Relaxed point defects in SrSbSe2F (P4/nmm)

Each is one defect in a periodic cell, named by the atoms that it adds and removes. Nearby atoms may have rearranged, and its site needn't be the most stable one. Unless it was free, the lattice is the bulk crystal's, which may come from another functional.

One interstitial Co atom (CoF16Sb16Se32Sr16, charge +1, atomic moments summing to 1.9 μB), relaxed in r2SCAN+rVV10:
81
Lattice="8.1648 8.1648 0 -8.1648 8.1648 0 0 0 14.3184" pbc="T T T"
F -5.106 5.115 0.015
F 3.07 5.098 0.017
F -5.103 9.183 0.006
Sr 0.998 1.019 1.339
Sr -3.038 9.171 1.327
Sr -3.053 5.097 1.395
Sr 1.017 5.107 1.388
Sr 1.027 9.187 1.396
Sr 5.104 9.2 1.389
Sr -3.053 13.267 1.395
Sr 1.007 13.262 1.399
Se -0.988 3.062 2.688
Se -1.046 7.145 2.685
Se 3.076 7.14 2.701
Se 7.157 7.17 2.684
Se -1.069 11.197 2.697
Se 3.047 11.24 2.709
Se -5.111 7.145 2.809
Se -5.107 11.192 2.833
Co -5.027 9.195 4.219
Sb -1.004 3.083 5.209
Sb -1.195 7.122 5.2
Sb 3.033 7.282 5.22
Sb 7.139 7.259 5.196
Sb -1.188 11.141 5.213
Sb 2.897 11.199 5.234
Sb -5.242 6.876 5.409
Sb 3.027 3.408 5.475
Se -2.806 5.026 5.544
Se 1.254 5.329 5.589
Se -3.034 9.043 5.615
Se 1.2 9.168 5.551
Se 5.422 9.273 5.569
Se 1.001 13.044 5.561
Se -2.972 13.11 5.576
Se -7.033 8.9 5.671
Se -1.212 3.076 8.749
Se 2.846 3.097 8.745
Se -1.236 7.161 8.733
Se 6.946 7.168 8.738
Se -1.239 11.236 8.736
Se 2.855 11.24 8.747
Se -5.314 7.144 8.767
Se 2.864 7.171 8.75
Sb -2.942 5.105 9.066
Sb 1.127 5.15 9.086
Sb -7.045 9.185 9.091
Sb -2.953 9.193 9.101
Sb 1.14 9.2 9.079
Sb 5.225 9.205 9.072
Sb -2.943 13.286 9.085
Sb 1.12 13.258 9.079
Se -3.061 5.112 11.586
Se 1.036 5.112 11.603
Se 5.106 5.107 11.603
Se -7.133 9.194 11.607
Se -3.062 9.191 11.616
Se 1.026 9.192 11.599
Se 5.105 9.195 11.593
Se 1.019 13.272 11.599
Sr -1.028 3.075 12.863
Sr 3.062 3.072 12.883
Sr -5.109 7.135 12.876
Sr -1.015 7.141 12.868
Sr 7.135 7.146 12.873
Sr 3.064 7.152 12.89
Sr -1.017 11.233 12.874
Sr 3.057 11.236 12.887
F -1.027 1.032 14.28
F -3.065 3.074 14.299
F 1.024 3.072 14.296
F -1.013 5.107 14.301
F -3.069 7.128 14.289
F 1.019 7.143 14.309
F 5.104 7.145 14.309
F -1.002 9.182 14.287
F 3.067 9.194 14.304
F -3.068 11.231 14.301
F 1.008 11.231 14.309
F -1.022 13.27 14.314
F 1.013 15.3 14.296

One interstitial Co atom (CoF16Sb16Se32Sr16, charge -1), loosely relaxed in r2SCAN+rVV10:
81
Lattice="8.1648 8.1648 0 -8.1648 8.1648 0 0 0 14.3184" pbc="T T T"
F -5.096 5.114 0.012
F 3.07 5.089 0.013
F -5.095 9.185 0.004
Sr -3.055 5.114 1.446
Sr 1.022 5.09 1.441
Sr -7.141 9.185 1.426
Sr -3.053 9.184 1.415
Sr 1.025 9.184 1.426
Sr 5.107 9.185 1.434
Sr -3.055 13.255 1.447
Sr 1.022 13.278 1.443
Se -1.011 3.048 2.683
Se -1.026 7.146 2.68
Se 3.058 7.134 2.697
Se 7.155 7.158 2.682
Se -1.027 11.221 2.681
Se 3.058 11.236 2.698
Se -5.1 7.177 2.796
Se -5.097 11.195 2.796
Co -5.034 9.186 4.36
Sb -1.041 3.018 5.225
Sb -1.146 7.12 5.218
Sb 2.923 7.147 5.24
Sb 7.125 7.188 5.223
Sb -1.147 11.249 5.218
Sb 2.924 11.224 5.242
Sb 3.02 3.208 5.429
Sb -5.146 6.998 5.427
Se -2.876 5.075 5.514
Se 1.06 5.255 5.526
Se 1.204 9.185 5.524
Se 5.332 9.184 5.529
Se 1.059 13.112 5.521
Se -2.877 13.295 5.515
Se -7.07 9.189 5.645
Se -3.014 9.183 5.556
Se -1.222 3.059 8.728
Se -1.224 7.141 8.72
Se 2.85 7.147 8.728
Se 6.944 7.152 8.73
Se -1.226 11.232 8.721
Se 2.847 11.228 8.726
Se 2.853 3.05 8.771
Se -5.313 7.16 8.765
Sb -2.95 5.097 9.037
Sb 1.132 5.109 9.046
Sb -2.952 9.186 9.047
Sb 5.217 9.189 9.046
Sb -2.948 13.274 9.039
Sb 1.134 13.262 9.046
Sb -7.053 9.187 9.062
Sb 1.145 9.188 9.052
Se -3.057 5.103 11.574
Se 1.027 5.101 11.58
Se -7.139 9.183 11.602
Se -3.049 9.185 11.582
Se 1.031 9.185 11.587
Se 5.104 9.183 11.584
Se -3.054 13.266 11.576
Se 1.028 13.269 11.581
Sr -1.025 3.062 12.903
Sr -5.101 7.142 12.902
Sr -1.018 7.138 12.9
Sr 3.065 7.137 12.91
Sr 7.14 7.142 12.904
Sr -5.101 11.226 12.902
Sr -1.017 11.231 12.901
Sr 3.065 11.232 12.909
F -1.02 1.02 14.302
F -3.065 3.069 14.313
F 1.023 3.063 14.302
F -1.015 5.099 14.312
F -7.142 7.141 14.303
F -3.062 7.14 14.298
F 1.021 7.134 14.305
F 5.099 7.135 14.314
F -1.008 9.183 14.296
F 3.07 9.185 14.308
F -3.062 11.228 14.299
F 1.021 11.235 14.306
F -1.015 13.27 14.314

One interstitial Co atom (CoF16Sb16Se32Sr16, atomic moments summing to 2.5 μB), loosely relaxed in r2SCAN+rVV10:
81
Lattice="8.1648 8.1648 0 -8.1648 8.1648 0 0 0 14.3184" pbc="T T T"
F -5.085 5.111 0.022
F 3.081 5.093 0.023
F -5.085 9.18 0.012
Sr 1.007 1.013 1.355
Sr -3.034 5.106 1.424
Sr 1.03 5.097 1.423
Sr -3.028 9.177 1.385
Sr 1.044 9.187 1.424
Sr 5.116 9.187 1.426
Sr -3.038 13.262 1.422
Sr 1.025 13.269 1.426
Se -0.983 3.057 2.704
Se 3.081 7.13 2.714
Se -1.019 7.153 2.686
Se -1.034 11.216 2.701
Se 3.079 11.242 2.707
Se -0.993 15.317 2.686
Se -5.103 7.171 2.805
Se -5.108 11.176 2.826
Co -5.213 9.184 4.286
Sb -0.961 3.12 5.237
Sb -1.179 7.154 5.214
Sb 3.068 7.278 5.244
Sb -1.145 11.24 5.234
Sb 3.048 11.158 5.241
Sb -0.94 15.287 5.216
Sb -5.138 6.882 5.42
Sb 3.02 3.374 5.481
Se -2.899 5.155 5.525
Se 1.223 9.193 5.515
Se 5.076 9.213 5.524
Se 0.909 13.268 5.535
Se 1.023 5.077 5.56
Se -7.239 9.074 5.619
Se -3.05 9.102 5.554
Se -3.008 13.125 5.555
Se -1.225 3.072 8.719
Se 2.838 3.082 8.721
Se -5.322 7.157 8.731
Se -1.237 7.157 8.724
Se 2.861 7.16 8.732
Se 6.941 7.15 8.717
Se -1.239 11.234 8.727
Se 2.858 11.228 8.724
Sb 5.221 9.196 9.044
Sb -2.943 5.11 9.051
Sb 1.113 5.13 9.072
Sb -7.064 9.188 9.066
Sb -2.951 9.191 9.071
Sb 1.145 9.197 9.06
Sb -2.939 13.266 9.068
Sb 1.122 13.254 9.055
Se -3.044 5.11 11.582
Se 1.049 5.103 11.599
Se -7.119 9.189 11.597
Se -3.049 9.188 11.598
Se 1.046 9.186 11.589
Se 5.12 9.186 11.576
Se -3.046 13.261 11.595
Se 1.043 13.267 11.585
Sr -1.016 3.067 12.881
Sr -5.087 7.136 12.893
Sr -0.999 7.142 12.89
Sr 3.08 7.145 12.907
Sr -5.086 11.228 12.902
Sr -0.998 11.227 12.892
Sr 3.079 11.23 12.905
Sr -1.014 15.303 12.882
F -1.022 1.021 14.288
F -3.045 3.068 14.313
F 1.034 3.066 14.301
F -1 5.101 14.308
F -7.132 7.132 14.293
F -3.048 7.136 14.299
F 1.037 7.138 14.317
F 5.12 7.139 14.315
F -0.989 9.184 14.301
F 3.083 9.187 14.313
F -3.048 11.225 14.309
F 1.035 11.231 14.314
F -1.004 13.267 14.309

One interstitial Co atom (CoF16Sb16Se32Sr16, charge +2, atomic moments summing to 2.7 μB), relaxed in r2SCAN+rVV10:
81
Lattice="8.1648 8.1648 0 -8.1648 8.1648 0 0 0 14.3184" pbc="T T T"
F -5.085 5.107 0.025
F -0.997 5.09 0.007
F 3.078 5.079 0.031
F 1.028 7.127 0.006
F -5.089 9.177 0.013
Sr 1.013 1.014 1.336
Sr -3.017 9.185 1.307
Sr -3.038 5.093 1.383
Sr 1.032 5.093 1.401
Sr 1.047 9.176 1.391
Sr 5.115 9.169 1.382
Sr -3.04 13.261 1.398
Sr 1.025 13.257 1.381
Se -0.994 3.039 2.697
Se 3.068 7.117 2.715
Se -1.053 7.154 2.708
Se -1.032 11.21 2.684
Se 3.082 11.228 2.706
Se -0.978 15.312 2.698
Se -5.092 7.144 2.863
Se -5.089 11.198 2.922
Co -4.993 9.166 4.126
Sb -1.039 2.971 5.195
Sb -1.227 7.21 5.207
Sb 2.969 7.205 5.23
Sb 3.014 11.081 5.218
Sb -1.188 11.226 5.182
Sb -1.02 15.293 5.21
Sb -5.163 6.756 5.532
Se 1.204 9.177 5.549
Se -2.798 13.332 5.545
Se 1.243 1.28 5.644
Se -2.958 5.2 5.595
Se 1.099 5.325 5.611
Se 5.427 9.136 5.584
Se -3.024 9.246 5.57
Se 1.219 13.028 5.608
Sb 2.888 3.409 5.691
Se -1.215 3.044 8.733
Se -5.326 7.098 8.72
Se -1.241 7.146 8.718
Se 2.854 7.154 8.747
Se 6.954 7.157 8.736
Se -1.245 11.22 8.712
Se 2.864 11.212 8.743
Se 2.822 3.101 8.764
Sb -2.945 5.084 9.097
Sb 1.089 5.169 9.109
Sb -7.067 9.173 9.084
Sb -2.952 9.184 9.107
Sb 1.137 9.187 9.086
Sb 5.218 9.184 9.089
Sb 1.11 13.211 9.095
Sb -2.937 13.286 9.082
Se -3.044 5.1 11.61
Se 1.04 5.096 11.62
Se -7.112 9.176 11.593
Se -3.053 9.181 11.615
Se 1.036 9.178 11.602
Se 5.12 9.177 11.603
Se -3.051 13.254 11.595
Se 1.046 13.264 11.608
Sr -1.015 3.056 12.877
Sr -5.089 7.128 12.886
Sr -0.997 7.131 12.879
Sr 3.073 7.134 12.896
Sr -5.091 11.23 12.89
Sr -0.998 11.227 12.871
Sr 3.075 11.217 12.892
Sr -1.018 15.294 12.871
F -1.01 1.008 14.288
F -3.046 3.056 14.314
F 1.035 3.06 14.311
F -7.129 7.131 14.303
F -3.05 7.128 14.301
F 5.115 7.125 14.311
F -0.983 9.179 14.291
F 3.081 9.175 14.309
F -3.052 11.232 14.298
F 1.03 11.222 14.313
F -1.004 13.261 14.309

One interstitial Na atom (F16NaSb16Se32Sr16, charge +1), relaxed in r2SCAN+rVV10:
81
Lattice="8.1648 8.1648 0 -8.1648 8.1648 0 0 0 14.3184" pbc="T T T"
F -1.033 5.101 0.008
F -3.069 7.141 0.007
F 1.016 7.148 0.003
F 5.089 7.148 0.004
F -5.109 9.185 0.005
F -1.015 9.185 0.016
F 3.05 9.184 0.006
F 7.117 9.184 0.011
F -3.069 11.229 0.008
F 1.016 11.22 0.002
F 5.088 11.22 0.004
F -1.032 13.268 0.007
Sr 0.995 1.02 1.41
Sr -3.07 5.092 1.412
Sr 1.008 5.113 1.406
Sr 5.095 5.114 1.411
Sr -3.058 9.185 1.422
Sr 1.017 9.185 1.426
Sr 5.087 9.184 1.427
Sr 1.008 13.256 1.405
Se 3.055 3.098 2.644
Se -5.115 7.108 2.642
Se -1.029 3.066 2.703
Se -1.025 7.137 2.715
Se 3.051 7.148 2.733
Se 7.134 7.135 2.706
Se -1.028 11.239 2.72
Se 3.047 11.22 2.73
Sb 3.082 3.303 5.127
Sb -5.083 6.9 5.125
Sb -0.914 3.029 5.219
Sb -1.078 7.196 5.229
Sb 3.068 7.237 5.248
Sb 3.07 11.136 5.246
Sb -1.082 11.18 5.233
Sb -0.914 15.344 5.221
Se 0.841 1.02 5.377
Se -2.917 9.184 5.377
Se 1 4.947 5.562
Se 5.018 5.036 5.559
Se -3.149 5.165 5.554
Se 1.021 9.183 5.597
Se 4.904 9.186 5.594
Se 1.001 13.422 5.567
Na -5.125 9.186 7.173
Se -0.886 3.022 8.768
Se -1.15 7.193 8.756
Se 3.05 7.231 8.753
Se 3.06 11.148 8.753
Se -1.158 11.192 8.757
Se -0.888 15.347 8.774
Se 3.056 3.271 8.918
Se -5.105 6.933 8.913
Sb 1.025 5.027 9.097
Sb -3.107 5.155 9.094
Sb 1.112 9.184 9.081
Sb 4.942 9.186 9.081
Sb -3.106 13.207 9.094
Sb 1.028 13.345 9.099
Sb 0.772 1.02 9.204
Sb -2.825 9.185 9.196
Se -3.06 5.102 11.608
Se 0.999 5.1 11.613
Se 1.016 9.185 11.592
Se 5.08 9.184 11.595
Se -3.062 13.265 11.609
Se 1.001 13.273 11.615
Se 0.979 1.02 11.681
Se -3.035 9.185 11.682
Sr -1.041 3.066 12.919
Sr 3.055 3.078 12.91
Sr -5.11 7.128 12.91
Sr -1.021 7.139 12.923
Sr 3.053 7.148 12.904
Sr 7.123 7.139 12.918
Sr -1.021 11.231 12.922
Sr 3.053 11.221 12.904
F 1.012 3.063 14.316
F 3.053 5.12 14.315
F 3.054 13.25 14.314
F 1.011 15.307 14.316

One interstitial Na atom (F16NaSb16Se32Sr16, charge -1), loosely relaxed in r2SCAN+rVV10:
81
Lattice="8.1648 8.1648 0 -8.1648 8.1648 0 0 0 14.3184" pbc="T T T"
F 3.078 5.13 0.004
F 1.02 7.164 0.001
F 5.128 7.158 -0.001
F -5.095 9.186 0.023
F 3.084 9.186 0.02
F 1.019 11.206 0
F 3.077 13.241 0.004
Sr 1.003 1.02 1.355
Sr -3.035 5.073 1.43
Sr 1.021 5.138 1.43
Sr 5.131 5.133 1.43
Sr -3.038 9.186 1.368
Sr 1.02 13.234 1.427
Sr 1.031 9.185 1.452
Sr 5.136 9.186 1.459
Se -0.961 3.054 2.741
Se -1.056 7.172 2.738
Se 3.084 7.166 2.728
Se -1.054 11.204 2.733
Se 3.083 11.203 2.728
Se -0.959 15.32 2.738
Se 3.068 3.227 2.764
Se -5.099 6.977 2.765
Na -5.184 9.185 4.162
Sb -0.957 3.037 5.299
Sb -1.146 7.203 5.28
Sb 3.07 7.226 5.274
Sb 3.074 11.142 5.272
Sb -1.146 11.173 5.275
Sb -0.956 15.337 5.297
Sb 3.007 3.513 5.428
Sb -5.165 6.695 5.43
Se 1.28 9.188 5.542
Se -3.004 5.222 5.618
Se 1.132 5.284 5.601
Se 5.324 9.176 5.557
Se 1.141 13.074 5.61
Se -3.001 13.158 5.616
Se -2.883 9.189 5.696
Se 0.763 1.027 5.757
Se 2.819 3.095 8.738
Se -5.349 7.111 8.74
Se 2.893 7.158 8.729
Se 2.9 11.208 8.734
Se -1.212 3.084 8.752
Se 6.952 7.119 8.752
Se -1.245 7.178 8.757
Se -1.237 11.192 8.759
Sb 5.237 9.181 9.038
Sb -2.959 5.133 9.074
Sb 1.11 5.138 9.071
Sb -7.105 9.186 9.075
Sb -2.967 9.183 9.096
Sb 1.17 9.181 9.056
Sb -2.957 13.247 9.075
Sb 1.113 13.24 9.071
Se -3.053 5.107 11.613
Se 1.038 5.121 11.608
Se -7.115 9.188 11.621
Se -3.064 9.184 11.631
Se 1.029 9.186 11.595
Se 5.115 9.186 11.583
Se -3.052 13.265 11.613
Se 1.034 13.254 11.608
Sr -1.013 3.066 12.878
Sr 3.068 3.084 12.908
Sr -5.097 7.122 12.908
Sr -1.011 7.145 12.889
Sr 3.077 7.164 12.909
Sr -1.012 11.226 12.889
Sr 3.076 11.207 12.908
Sr -1.014 15.307 12.878
F -1.011 1.021 14.296
F -3.036 3.048 14.316
F 1.028 3.083 14.309
F -1.004 5.109 14.316
F -3.055 7.133 14.317
F -1.005 9.186 14.309
F -3.054 11.239 14.317
F -1.005 13.264 14.314
F 1.027 15.289 14.307

One interstitial Na atom (F16NaSb16Se32Sr16, atomic moments summing to 0.5 μB), loosely relaxed in r2SCAN+rVV10:
81
Lattice="8.1648 8.1648 0 -8.1648 8.1648 0 0 0 14.3184" pbc="T T T"
F 3.067 5.128 0.002
F -5.108 9.186 0.021
F 3.073 9.185 0.013
F 3.067 13.243 0.002
Sr -3.043 9.186 1.328
Sr 0.997 1.021 1.362
Sr -3.045 5.071 1.41
Sr 1.008 5.135 1.411
Sr 5.12 5.135 1.411
Sr 1.021 9.186 1.431
Sr 5.124 9.185 1.433
Sr 1.008 13.235 1.411
Se -0.978 3.054 2.73
Se -1.079 7.172 2.737
Se 3.068 7.163 2.722
Se -1.078 11.199 2.733
Se 3.066 11.209 2.722
Se -0.976 15.321 2.733
Se 3.056 3.243 2.772
Se -5.108 6.964 2.771
Na -5.054 9.186 4.138
Sb -0.972 2.998 5.273
Sb -1.168 7.183 5.27
Sb 3.037 7.244 5.253
Sb 7.197 7.21 5.275
Sb 3.032 11.125 5.254
Sb -1.166 11.187 5.267
Sb 3.018 3.517 5.418
Sb -5.157 6.691 5.415
Se -2.994 5.199 5.62
Se 1.166 5.305 5.616
Se 1.234 9.184 5.571
Se 5.349 9.192 5.578
Se 1.158 13.066 5.614
Se -2.99 13.174 5.611
Se 0.841 1.024 5.694
Se -2.857 9.186 5.74
Se -1.201 3.058 8.77
Se 2.855 3.095 8.754
Se -5.312 7.109 8.757
Se 6.966 7.146 8.769
Se -1.229 7.157 8.786
Se 2.885 7.154 8.764
Se -1.23 11.213 8.785
Se 2.889 11.217 8.76
Sb -2.935 5.109 9.092
Sb 1.132 5.13 9.095
Sb -7.045 9.186 9.078
Sb -2.947 9.185 9.116
Sb 1.159 9.185 9.073
Sb 5.247 9.186 9.062
Sb 1.133 13.24 9.096
Sb -2.938 13.265 9.089
Se -3.058 5.098 11.615
Se 1.034 5.114 11.617
Se 5.105 5.11 11.613
Se -7.122 9.184 11.61
Se -3.065 9.186 11.642
Se 1.032 9.187 11.6
Se 5.112 9.183 11.596
Se 1.037 13.257 11.619
Sr -1.017 3.064 12.88
Sr 3.06 3.083 12.903
Sr -5.105 7.123 12.904
Sr -1.015 7.142 12.877
Sr 3.066 7.159 12.904
Sr -1.016 11.23 12.878
Sr 3.067 11.211 12.903
Sr -1.016 15.307 12.881
F -1.013 1.021 14.295
F -3.048 3.047 14.312
F 1.022 3.077 14.312
F -1.014 5.106 14.311
F -3.062 7.128 14.307
F 1.009 7.162 14.316
F 5.117 7.158 14.312
F -1.008 9.185 14.299
F -3.062 11.243 14.307
F 1.01 11.209 14.315
F -1.014 13.265 14.312
F 1.022 15.295 14.313

One interstitial N atom (F16NSb16Se32Sr16, charge -3), loosely relaxed in r2SCAN+rVV10:
81
Lattice="8.1648 8.1648 0 -8.1648 8.1648 0 0 0 14.3184" pbc="T T T"
F -1.011 1.021 0.045
F -1.028 5.095 0.003
F -3.09 7.148 0.001
F 5.086 7.148 0.007
F 3.05 9.185 -0.001
F -3.09 11.224 0.002
F 5.087 11.223 0.007
F -1.028 13.276 0.005
F -1.043 9.186 0.055
Sr 1.051 5.047 1.417
Sr -3.096 5.139 1.421
Sr 5.068 5.067 1.421
Sr 1.005 9.184 1.415
Sr 5.105 9.184 1.424
Sr 1.052 13.324 1.416
Sr -7.067 9.185 1.482
Sr -3.125 9.187 1.498
Se -1.082 3.079 2.716
Se -0.97 7.086 2.676
Se 7.084 7.123 2.714
Se 3.044 7.158 2.697
Se 3.043 11.21 2.694
Se -0.967 11.288 2.68
Se -5.06 7.126 2.869
Se -5.065 11.248 2.873
Se -7.137 9.185 4.784
Sb -1.054 7.016 5.215
Sb 2.917 7.126 5.236
Se -2.906 9.187 5.237
Sb 2.915 11.246 5.232
Sb -1.057 11.356 5.217
Sb -1.139 3.094 5.273
Sb 7.027 7.109 5.272
Se -2.899 5.098 5.576
Se 1.087 5.204 5.582
Sb -5.205 7.503 5.625
Se 1.191 9.187 5.554
Se 5.304 9.185 5.597
Sb -5.207 10.862 5.629
Se 1.084 13.17 5.59
Se -2.901 13.274 5.576
N -5.263 9.182 7.12
Sb -3.608 9.184 8.628
Se -0.914 3.318 8.707
Se -0.925 7.202 8.738
Se 3.374 7.242 8.74
Se 3.368 11.122 8.739
Se -0.925 11.167 8.736
Se -0.914 15.051 8.709
Sb -6.882 9.183 8.755
Sb -3.054 5.011 9.047
Sb 0.899 5.245 9.028
Sb 0.897 13.129 9.038
Sb 5.111 5.192 9.053
Sb 0.849 9.182 9.081
Sb 5.152 9.185 9.114
Se 3.009 3.056 9.392
Se -5.157 7.152 9.399
Se 0.941 1.021 11.476
Se -3.011 9.186 11.458
Se -3.033 5.03 11.596
Se 0.967 5.173 11.582
Se 5.133 5.175 11.601
Se 1.014 9.184 11.614
Se 5.086 9.185 11.649
Se 0.966 13.197 11.592
Sr -5.096 7.215 12.798
Sr -5.095 11.157 12.798
Sr -0.986 3.037 12.91
Sr 3.049 7.132 12.898
Sr -1.084 7.177 12.901
Sr -1.085 11.194 12.903
Sr 3.049 11.238 12.9
Sr -0.987 15.334 12.912
F 1.039 3.045 14.31
F -5.109 5.123 14.277
F 3.056 5.084 14.276
F 1.012 7.14 14.313
F -7.127 7.161 14.311
F -5.099 9.186 14.309
F 1.011 11.229 14.314

One interstitial N atom (F16NSb16Se32Sr16, charge -1), relaxed in r2SCAN+rVV10:
81
Lattice="8.1648 8.1648 0 -8.1648 8.1648 0 0 0 14.3184" pbc="T T T"
F -1.11 5.113 0.002
F 2.979 5.129 0.002
F -3.131 7.148 0.034
F 0.942 7.166 0.003
F 2.988 9.188 0.013
F -3.131 11.229 0.034
F 0.943 11.211 0.003
F 2.979 13.247 0.001
F -1.11 13.264 0.002
F -1.114 9.189 0.058
Sr 0.921 1.022 1.404
Sr -3.135 5.1 1.444
Sr 0.919 5.135 1.431
Sr 5.029 5.11 1.445
Sr 5.034 9.186 1.435
Sr 0.919 13.239 1.431
Sr -3.18 9.188 1.538
Sr 0.941 9.188 1.455
Se 2.919 3.115 2.577
Se -5.244 7.095 2.578
Se -1.097 3.067 2.704
Se 2.993 7.149 2.71
Se 7.068 7.138 2.704
Se 2.995 11.22 2.71
Se -1.105 7.165 2.773
Se -1.104 11.206 2.773
N -3.828 9.185 4.644
Sb -5 7.411 5.065
Sb -5.001 10.96 5.065
Sb -1.083 3.07 5.247
Sb 2.961 7.081 5.247
Sb 7.08 7.134 5.247
Sb 2.963 11.291 5.246
Sb -0.859 7.014 5.303
Sb -0.858 11.356 5.303
Se -6.985 9.186 5.534
Se -2.821 5.134 5.571
Se 1.251 5.077 5.564
Se 1.218 9.188 5.609
Se 5.346 9.183 5.579
Se -2.821 13.233 5.57
Se 1.255 13.294 5.563
Se -2.511 9.185 5.966
Se 3.247 7.133 8.747
Se -4.919 7.161 8.741
Se -4.916 11.204 8.746
Se 3.245 11.237 8.745
Se -0.837 3.063 8.752
Se -0.82 7.145 8.763
Se -0.824 11.215 8.762
Se -0.844 15.304 8.756
Sb 0.877 1.02 9.071
Sb -3.21 5.12 9.07
Sb 0.887 5.095 9.064
Sb 4.957 5.082 9.071
Sb 0.892 9.184 9.093
Sb 4.963 9.187 9.067
Sb 0.885 13.272 9.065
Sb -3.198 9.177 9.182
Se 0.959 1.02 11.605
Se -3.137 5.117 11.606
Se 0.949 5.11 11.601
Se 5.029 5.087 11.605
Se 0.942 9.183 11.625
Se 5.031 9.186 11.6
Se 0.95 13.257 11.602
Se -3.147 9.186 11.703
Sr -1.098 3.071 12.893
Sr 2.986 3.071 12.948
Sr -5.179 7.137 12.947
Sr 2.99 7.149 12.913
Sr 7.067 7.137 12.893
Sr -1.104 7.158 12.941
Sr -1.104 11.216 12.941
Sr 2.99 11.224 12.913
F 0.919 3.084 14.301
F 5.032 7.146 14.314
F -5.198 9.188 14.314
F 7.054 9.188 14.297
F 5.032 11.23 14.314
F 0.919 15.293 14.303

One interstitial N atom (F16NSb16Se32Sr16, charge +1, atomic moments summing to 1.3 μB), loosely relaxed in r2SCAN+rVV10:
81
Lattice="8.1648 8.1648 0 -8.1648 8.1648 0 0 0 14.3184" pbc="T T T"
F -1.079 5.099 0.008
F 2.997 5.108 0.01
F -3.115 7.136 0.003
F 0.975 7.14 0.001
F -1.071 9.188 0.018
F -3.116 11.234 0.008
F 0.979 11.228 0.001
F -1.077 13.266 0.007
F 3.003 13.259 0.009
Sr 0.941 1.019 1.383
Sr -3.117 5.102 1.413
Sr 0.957 5.105 1.422
Sr 5.047 5.1 1.411
Sr -3.138 9.185 1.394
Sr 0.981 9.184 1.397
Sr 5.056 9.181 1.384
Sr 0.963 13.258 1.416
Se 2.987 3.042 2.673
Se -1.088 3.054 2.718
Se 3.02 7.142 2.713
Se 7.085 7.128 2.723
Se -5.173 7.158 2.672
Se -1.085 7.177 2.72
Se -1.074 11.194 2.739
Se 3.028 11.211 2.716
Sb -1.122 2.97 5.232
Sb -0.904 7.04 5.226
Sb 2.957 7.109 5.226
Sb 7.043 7.06 5.232
Sb -5.117 7.268 5.179
N -4.065 9.16 5.242
Sb -5.213 11.024 5.177
Sb 3.038 11.152 5.228
Sb -0.863 11.388 5.242
Se 1.089 5.165 5.512
Se 1.175 13.183 5.547
Se 0.91 1.215 5.575
Se -3.06 5.537 5.596
Se 5.282 9.13 5.599
Se 1.236 9.179 5.612
Se -2.837 13.167 5.583
Se -2.542 9.218 6.154
Se -0.842 3.076 8.735
Se 3.261 7.137 8.719
Se -4.898 7.19 8.701
Se -0.816 7.152 8.702
Se -4.887 11.186 8.682
Se -0.816 11.221 8.705
Se 3.261 11.232 8.715
Se -0.83 15.293 8.721
Sb 0.884 1.025 9.079
Sb -3.185 5.114 9.064
Sb 0.898 5.108 9.068
Sb 4.988 5.101 9.075
Sb 0.926 9.182 9.089
Sb 4.986 9.179 9.081
Sb 0.904 13.264 9.075
Sb -3.198 9.184 9.206
Se 0.967 1.018 11.599
Se -3.117 5.119 11.587
Se 0.965 5.107 11.59
Se 5.044 5.087 11.597
Se 0.955 9.182 11.609
Se 5.042 9.182 11.604
Se 0.964 13.258 11.595
Se -3.12 9.188 11.703
Sr -1.081 3.066 12.88
Sr 2.99 3.074 12.917
Sr -5.172 7.127 12.91
Sr -1.067 7.135 12.919
Sr 3.01 7.138 12.892
Sr 7.086 7.134 12.882
Sr -1.066 11.233 12.916
Sr 3.015 11.229 12.89
F 0.945 3.073 14.312
F 5.05 7.132 14.31
F -5.182 9.181 14.303
F 3.013 9.183 14.307
F 7.08 9.179 14.294
F 5.052 11.235 14.308
F 0.95 15.294 14.316

One interstitial N atom (F16NSb16Se32Sr16, charge +3), relaxed in r2SCAN+rVV10:
81
Lattice="8.1648 8.1648 0 -8.1648 8.1648 0 0 0 14.3184" pbc="T T T"
F -5.071 5.128 0.012
F 3.094 5.074 0.012
Sr -2.956 9.184 1.112
Sr 0.988 1.02 1.161
Sr -3.002 5.07 1.336
Sr 1.023 5.13 1.348
Sr -3.003 13.298 1.338
Sr 1.069 9.184 1.391
Sr 5.118 9.184 1.379
Sr 1.023 13.237 1.35
N -5.042 9.172 2.618
Se -0.938 3.044 2.657
Se 3.086 7.069 2.691
Se -1.076 7.16 2.664
Se -1.078 11.203 2.666
Se 3.091 11.298 2.69
Se -0.94 15.328 2.657
Se -5.038 7.513 3.304
Se -5.039 10.832 3.3
Sb -0.962 3.061 5.178
Sb -0.951 7.139 5.184
Sb 3.099 7.151 5.216
Sb -0.951 11.226 5.185
Sb 3.1 11.215 5.215
Sb -0.963 15.304 5.177
Se 0.75 1.017 5.526
Se 0.77 5.107 5.475
Se -3.393 5.175 5.548
Se 0.78 9.183 5.504
Se 4.836 9.184 5.515
Se 0.771 13.262 5.47
Se 4.774 5.027 5.556
Se -3.368 9.185 5.947
Sb -5.091 7.152 6.065
Sb -5.09 11.217 6.062
Se -1.152 3.022 8.642
Se 7.014 7.193 8.641
Se -1.17 7.113 8.691
Se 2.897 7.162 8.656
Se 2.9 11.217 8.66
Se -1.173 11.272 8.685
Se 2.942 3.08 8.925
Se -5.223 7.133 8.928
Sb 1.131 5.196 9.042
Sb 1.165 9.19 9.033
Sb 5.23 9.188 9.026
Sb 1.133 13.182 9.045
Sb -2.885 5.054 9.053
Sb -7.088 9.187 9.081
Sb -2.888 13.327 9.052
Sb -2.851 9.191 9.158
Se 1.068 5.117 11.549
Se 1.084 9.187 11.542
Se 5.145 9.183 11.536
Se -3.014 5.093 11.558
Se -7.121 9.187 11.578
Se -3.014 13.281 11.557
Se 1.07 13.254 11.552
Se -2.996 9.188 11.661
Sr -1.004 3.073 12.822
Sr -5.066 7.11 12.814
Sr -0.948 7.128 12.823
Sr -0.949 11.243 12.825
Sr -5.066 11.261 12.813
Sr -1.003 15.297 12.823
Sr 3.102 7.15 12.874
Sr 3.102 11.219 12.875
F -5.082 9.186 14.158
F -0.888 9.183 14.214
F 7.117 9.184 14.212
F -3.023 3.059 14.275
F 1.069 3.101 14.262
F -0.98 5.096 14.262
F -7.094 7.102 14.265
F -3.034 7.088 14.261
F 1.063 7.138 14.284
F 5.142 7.144 14.274
F 3.097 9.183 14.295
F 1.063 11.227 14.286
F -3.035 11.28 14.262
F -0.98 13.271 14.265
